Relaxed structures from a DFT study of the reaction Al(CH3)3* → Al(CH3)2* + CH3* on Al/Ni-terminated NiAl(110) precovered with 8.5 CO per nm²

They can include metastable forms and reference structures, such as a clean host or a free molecule. Learned potentials proposed many of the starting structures, and made any amorphous part.

A slab (Al32C8Ni32O8), relaxed in rev-vdW-DF2 with the first 32 atoms held:
80
Lattice="9.9787 0 0 -3.3262 9.408 0 0 0 25" pbc="T T F"
Ni 0 0 6
Al 2.495 0 6
Ni 4.989 0 6
Al 7.484 0 6
Al -0.832 2.352 6
Ni 1.663 2.352 6
Al 4.158 2.352 6
Ni 6.652 2.352 6
Ni -1.663 4.704 6
Al 0.832 4.704 6
Ni 3.326 4.704 6
Al 5.821 4.704 6
Al -2.495 7.056 6
Ni 0 7.056 6
Al 2.495 7.056 6
Ni 4.989 7.056 6
Al 0.832 1.176 8.037
Ni 3.326 1.176 8.037
Al 5.821 1.176 8.037
Ni 8.316 1.176 8.037
Ni 0 3.528 8.037
Al 2.495 3.528 8.037
Ni 4.989 3.528 8.037
Al 7.484 3.528 8.037
Al -0.832 5.88 8.037
Ni 1.663 5.88 8.037
Al 4.158 5.88 8.037
Ni 6.653 5.88 8.037
Ni -1.663 8.232 8.037
Al 0.832 8.232 8.037
Ni 3.326 8.232 8.037
Al 5.821 8.232 8.037
Ni 1.664 2.352 10.028
Ni 6.653 2.352 10.03
Ni 0 7.056 10.03
Ni 4.99 7.056 10.031
Ni 0.002 0.001 10.084
Al 2.496 0 10.084
Ni 4.991 -0.001 10.084
Al 7.486 0 10.083
Al -0.831 2.352 10.084
Al 4.158 2.351 10.084
Ni -1.663 4.704 10.084
Al 0.832 4.703 10.084
Ni 3.326 4.702 10.084
Al 5.821 4.703 10.083
Al -2.494 7.056 10.083
Al 2.495 7.055 10.083
Al 0.856 1.208 12.059
Al 5.846 1.205 12.058
Al 2.473 3.494 12.059
Al 7.462 3.497 12.058
Al -0.809 5.911 12.058
Al 4.18 5.908 12.057
Al 0.813 8.199 12.058
Al 5.802 8.201 12.057
Ni 3.37 1.145 12.216
Ni 8.357 1.148 12.215
Ni -0.04 3.556 12.216
Ni 4.951 3.553 12.215
Ni 1.703 5.85 12.215
Ni 6.691 5.853 12.214
Ni -1.7 8.26 12.215
Ni 3.291 8.257 12.213
C 3.538 1.026 13.976
C 8.517 1.037 13.976
C -0.206 3.674 13.976
C 4.793 3.664 13.975
C 1.861 5.736 13.976
C 6.842 5.746 13.975
C -1.856 8.372 13.975
C 3.143 8.362 13.975
O 3.651 0.947 15.122
O 8.623 0.964 15.123
O 4.686 3.737 15.122
O -0.317 3.752 15.122
O 1.967 5.66 15.123
O 6.943 5.675 15.123
O -1.961 8.448 15.123
O 3.044 8.432 15.123
